Relaxed surfaces of Li2CdSnSe4 (I-42m)

Miller indices refer to the conventional cell with roughly a = 6.0 Å, c = 11.7 Å. A slab's termination, or an adsorbate's site, needn't be the most stable one. Unless it was free, the lattice is the bulk crystal's, which may come from another functional.

A (101) slab (6 Cd, 12 Li, 24 Se and 6 Sn atoms), relaxed in r2SCAN+rVV10:
48
Lattice="5.902 0 0 0 13.1918 0 0 0 30.2151" pbc="T T F"
Se 4.787 4.097 7.849
Se 1.811 11.191 7.799
Li 2.54 4.784 8.42
Cd 0.135 12.884 8.469
Li 0.37 9.222 8.695
Se 1.454 7.042 9.041
Se 4.093 1.01 9.23
Sn 5.789 5.191 9.823
Sn 3.066 11.925 9.948
Se 1.551 3.295 10.384
Se 4.443 9.83 10.377
Li 2.878 7.81 10.959
Li 5.828 1.583 11.152
Se 1.366 12.637 11.711
Se 4.455 6.051 11.819
Cd 2.927 3.994 12.487
Cd 5.889 10.487 12.53
Se 1.558 8.458 13.064
Se 4.439 1.899 13.209
Li 2.816 0.035 13.761
Li 0.02 6.581 13.76
Se 4.295 11.284 14.475
Se 1.419 4.653 14.581
Sn 2.932 9.214 15.062
Sn 5.883 2.652 15.153
Se 4.37 7.213 15.635
Se 1.344 0.582 15.74
Li 2.971 5.285 16.455
Li 5.767 11.831 16.454
Se 1.488 9.967 17.006
Se 4.509 3.408 17.151
Cd 2.938 1.379 17.685
Cd 5.878 7.872 17.728
Se 1.504 5.815 18.396
Se 4.317 12.421 18.504
Li 2.877 10.284 19.063
Li 5.829 4.056 19.256
Se 1.492 2.036 19.838
Se 4.502 8.571 19.831
Sn 0.115 13.133 20.267
Sn 2.838 6.675 20.392
Se 1.142 10.856 20.985
Se 4.405 4.824 21.174
Li 3.321 2.645 21.52
Cd 3.086 12.173 21.746
Li 5.491 7.082 21.796
Se 4.762 0.675 22.416
Se 1.836 7.769 22.366

A (321) slab (7 Cd, 14 Li, 28 Se and 7 Sn atoms), relaxed in r2SCAN+rVV10 with the first 23 atoms held:
56
Lattice="7.2259 0 0 2.4003 17.5384 0 0 0 27.0869" pbc="T T F"
Li 1.203 2.813 11.385
Se 7.325 12.393 11.583
Cd 4.811 13.236 11.79
Se 1.139 5.234 12.054
Li 6.018 6.122 12.195
Se 4.829 15.82 12.423
Sn 2.4 16.545 12.601
Se 5.954 8.578 12.721
Li 3.608 9.431 13.006
Se 7.33 1.473 13.205
Cd 4.816 2.316 13.411
Se 3.544 11.852 13.676
Li 8.424 12.74 13.817
Se 4.834 4.9 14.044
Sn 2.405 5.625 14.222
Se 8.36 15.196 14.342
Li 6.013 16.049 14.627
Se 2.51 8.091 14.826
Cd 7.221 8.934 15.033
Se 3.549 0.932 15.297
Li 1.203 1.819 15.438
Se 7.239 11.518 15.666
Sn 4.811 12.243 15.843
Se 4.048 2.719 6.995
Li 1.722 3.353 7.042
Se 0.773 5.384 8.22
Li 6.115 7.111 8.491
Se 6.174 9.556 8.673
Se 7.367 3.248 9.105
Sn 4.699 3.449 9.223
Li 3.947 10.613 9.211
Se 3.703 12.98 9.51
Se 4.7 5.855 10.024
Li 8.756 13.859 10.024
Cd 2.21 6.669 10.128
Se 8.555 16.364 10.38
Se 2.409 9.179 10.741
Li 6.205 17.067 10.671
Sn 7.191 9.943 10.905
Se 3.612 2.014 11.071
Se 1.32 4.326 16.136
Li 6.158 5.265 16.237
Cd 2.812 15.744 16.187
Se 5.07 14.655 16.662
Li 3.627 8.424 16.917
Sn 5.146 1.555 17.139
Se 6.147 7.627 17.062
Se 0.158 0.498 17.473
Se 3.459 10.96 17.611
Cd 3.128 5.221 17.816
Li 8.126 10.845 17.997
Se 5.257 3.77 18.273
Cd 5.08 9.471 18.971
Se 3.005 7.398 19.162
Sn 7.549 7.271 19.508
Se 7.274 9.821 20.171

A (321) slab (7 Cd, 14 Li, 28 Se and 7 Sn atoms), relaxed in r2SCAN+rVV10 with the first 23 atoms held:
56
Lattice="7.2259 0 0 2.4003 17.5384 0 0 0 27.0869" pbc="T T F"
Li 1.203 2.813 11.385
Se 7.325 12.393 11.583
Cd 4.811 13.236 11.79
Se 1.139 5.234 12.054
Li 6.018 6.122 12.195
Se 4.829 15.82 12.423
Sn 2.4 16.545 12.601
Se 5.954 8.578 12.721
Li 3.608 9.431 13.006
Se 7.33 1.473 13.205
Cd 4.816 2.316 13.411
Se 3.544 11.852 13.676
Li 8.424 12.74 13.817
Se 4.834 4.9 14.044
Sn 2.405 5.625 14.222
Se 8.36 15.196 14.342
Li 6.013 16.049 14.627
Se 2.51 8.091 14.826
Cd 7.221 8.934 15.033
Se 3.549 0.932 15.297
Li 1.203 1.819 15.438
Se 7.239 11.518 15.666
Sn 4.811 12.243 15.843
Se 4.058 2.723 6.983
Li 1.731 3.348 7.042
Se 0.781 5.38 8.214
Li 6.124 7.108 8.482
Se 6.198 9.556 8.661
Se 7.374 3.245 9.1
Sn 4.706 3.448 9.215
Li 3.954 10.546 9.19
Se 3.629 12.898 9.548
Se 4.707 5.856 10.015
Li 8.714 13.883 10.02
Cd 2.215 6.655 10.131
Se 8.563 16.375 10.371
Se 2.41 9.169 10.744
Li 6.217 17.079 10.692
Sn 7.194 9.937 10.907
Se 3.614 2.021 11.065
Se 1.327 4.329 16.137
Li 6.158 5.243 16.239
Cd 2.81 15.765 16.194
Se 5.066 14.656 16.653
Li 3.631 8.413 16.911
Se 6.139 7.619 17.048
Sn 5.095 1.501 17.219
Se 0.164 0.509 17.468
Se 3.454 10.95 17.596
Cd 3.145 5.214 17.821
Li 8.125 10.845 17.997
Se 5.269 3.769 18.269
Cd 5.058 9.454 18.977
Se 2.996 7.399 19.157
Sn 7.537 7.265 19.489
Se 7.259 9.813 20.161

A (305) slab (14 Cd, 28 Li, 56 Se and 14 Sn atoms), relaxed in r2SCAN+rVV10 with the first 42 atoms held:
112
Lattice="11.804 0 0 -2.951 23.041 0 0 0 24.9572" pbc="T T F"
Li 0 8.686 10.59
Li 5.902 8.686 10.59
Se 1.423 6.634 10.868
Se 7.325 6.634 10.868
Sn 0 4.531 10.968
Sn 5.902 4.531 10.968
Se 1.423 2.428 11.067
Se 7.325 2.428 11.067
Li 0 0.376 11.345
Li 5.902 0.376 11.345
Se -1.423 21.432 11.543
Se 4.479 21.432 11.543
Cd 2.951 19.261 11.723
Cd 8.853 19.261 11.723
Se -1.423 17.091 11.903
Se 4.479 17.091 11.903
Li 2.951 15.106 12.101
Li 8.853 15.106 12.101
Se -1.528 13.054 12.379
Se 4.374 13.054 12.379
Sn 2.951 10.951 12.479
Sn 8.853 10.951 12.479
Se 4.374 8.848 12.578
Se 10.276 8.848 12.578
Li 2.951 6.796 12.856
Li 8.853 6.796 12.856
Se 4.479 4.811 13.054
Se 10.381 4.811 13.054
Cd 2.951 2.641 13.234
Cd 8.853 2.641 13.234
Se 4.479 0.471 13.414
Se 10.381 0.471 13.414
Li 0 21.527 13.612
Li 5.902 21.527 13.612
Se 1.423 19.475 13.89
Se 7.325 19.475 13.89
Sn 0 17.372 13.99
Sn 5.902 17.372 13.99
Se 1.423 15.269 14.089
Se 7.325 15.269 14.089
Li 0 13.217 14.367
Li 5.902 13.217 14.367
Se 4.65 20.974 7.112
Se -1.082 20.827 7.311
Se -1.379 16.694 7.596
Se 4.44 16.864 7.642
Li 3.2 19.083 7.735
Li 9.191 18.817 7.786
Se 4.476 12.704 7.948
Se -1.467 12.594 7.973
Se 4.78 8.721 8.368
Se 10.68 8.734 8.366
Cd 8.792 21.894 8.421
Li 3.214 10.517 8.508
Li 9.038 10.45 8.514
Sn 3.379 14.849 8.492
Sn 9.265 14.751 8.487
Se 4.6 4.361 8.834
Se 10.532 4.403 8.802
Li 8.88 2.611 9.13
Cd 3.48 6.76 9.17
Cd 9.379 6.779 9.174
Se 4.516 0.231 9.251
Li 3.213 2.348 9.331
Sn 5.61 21.224 9.318
Se 10.039 0.333 9.451
Se 7.406 19.304 9.491
Sn 0.21 21.238 9.532
Se 1.492 19.039 9.557
Li 5.919 17.222 9.741
Li -0.031 17.082 9.772
Se 1.439 14.983 10.049
Se 7.338 15.043 10.035
Cd -0.02 12.676 10.245
Cd 5.879 12.73 10.241
Se 1.563 10.623 10.385
Se 7.43 10.647 10.408
Se 1.53 11.257 14.55
Se 7.464 11.278 14.572
Cd -0.023 9.176 14.717
Cd 5.882 9.224 14.711
Se 1.437 6.862 14.922
Se 7.341 6.917 14.908
Li 0.021 4.68 15.215
Li 5.866 4.822 15.187
Sn 6.107 0.668 15.424
Se 7.392 2.866 15.397
Se 1.506 2.599 15.469
Se -1.762 21.567 15.518
Sn 11.519 0.677 15.639
Li 3.21 19.559 15.625
Se 4.513 21.673 15.696
Cd 9.38 15.097 15.782
Cd 3.479 15.167 15.788
Li 8.881 19.284 15.827
Se 4.607 17.557 16.128
Se -1.278 17.483 16.151
Li 3.142 11.473 16.441
Cd 2.896 0.006 16.545
Sn 9.282 7.046 16.464
Sn 3.363 7.159 16.469
Li 9.11 11.363 16.451
Se -1.117 13.146 16.591
Se 4.772 13.202 16.588
Se 10.38 9.189 17.011
Se 4.435 9.316 16.983
Li 9.098 2.816 17.217
Li 3.293 3.088 17.174
Se 10.342 5.03 17.311
Se 4.521 5.217 17.364
Se 4.824 1.079 17.651
Se 10.541 0.921 17.838

A (323) slab (7 Cd, 14 Li, 28 Se and 7 Sn atoms), relaxed in r2SCAN+rVV10 with the first 22 atoms held:
56
Lattice="11.04 0 0 -4.7263 12.3161 0 0 0 25.5414" pbc="T T F"
Se 0.776 7.973 10.795
Li -2.361 11.812 10.968
Se -3.164 9.433 11.06
Sn 9.462 0.809 11.346
Se 4.044 10.691 11.578
Li 5.52 2.121 11.724
Se -0.065 12.087 11.95
Cd 1.578 3.434 12.102
Se 0.773 0.907 12.306
Li 8.675 4.746 12.479
Se 7.873 2.367 12.572
Sn 4.733 6.059 12.857
Se 4.04 3.625 13.089
Li 0.79 7.371 13.235
Se -0.068 5.021 13.462
Cd -3.152 8.684 13.613
Se 7.083 6.156 13.818
Li 3.946 9.996 13.991
Se 3.143 7.617 14.083
Sn 0.003 11.309 14.368
Se -0.689 8.875 14.6
Li 0.787 0.305 14.746
Se -1.955 8.603 7.396
Li -0.455 10.61 7.537
Se 1.92 10.678 7.885
Li 7.321 0.613 8.18
Se 2.436 0.033 8.375
Se 9.534 1.395 8.93
Sn 3.243 2.236 8.905
Li -0.695 3.668 8.961
Se 5.717 2.621 9.11
Li 2.374 6.679 9.438
Se 1.743 4.171 9.474
Cd 6.452 5.064 9.707
Sn -1.547 7.97 9.709
Se 8.943 5.438 10.047
Li 5.569 9.333 10.126
Se 4.716 6.852 10.41
Cd 1.583 10.566 10.381
Cd 7.779 1.666 15.156
Se 6.248 9.971 15.277
Se 2.254 11.451 15.474
Se 3.108 0.443 15.697
Li 3.933 2.849 15.658
Sn -0.103 4.03 15.861
Li 7.526 4.957 15.948
Se 10.21 1.622 16.143
Cd 3.382 5.98 16.094
Cd -2.658 10.746 16.844
Se 6.083 3.087 16.89
Li -1.087 7.859 16.921
Se 2.144 3.987 17.019
Se -1.545 5.521 17.21
Se 5.606 5.478 17.436
Sn 6.022 8.231 17.379
Se -2.79 8.899 18.538

A (110) slab (3 Cd, 6 Li, 12 Se and 3 Sn atoms), relaxed in r2SCAN+rVV10:
24
Lattice="7.2259 0 0 -2.4053 6.8139 0 0 0 26.9" pbc="T T F"
Se 1.333 4.455 7.138
Li -0.996 3.906 7.318
Se 2.515 0.859 8.996
Sn 2.215 3.404 9.166
Se 4.751 4.039 9.276
Cd -2.072 6.562 9.74
Li 1.09 6.804 11.214
Se 1.079 4.276 11.294
Se 5.893 0.833 11.43
Li 5.986 3.355 11.366
Se 2.352 0.67 13.45
Cd 2.297 3.346 13.45
Se 4.831 4.209 13.45
Sn 4.736 6.744 13.45
Se 5.893 0.833 15.47
Li 5.986 3.355 15.534
Se 1.079 4.276 15.606
Li 1.09 6.804 15.686
Cd -2.072 6.562 17.16
Se 4.751 4.039 17.624
Sn 2.215 3.404 17.734
Se 2.515 0.859 17.904
Li -0.996 3.906 19.582
Se 1.333 4.455 19.762
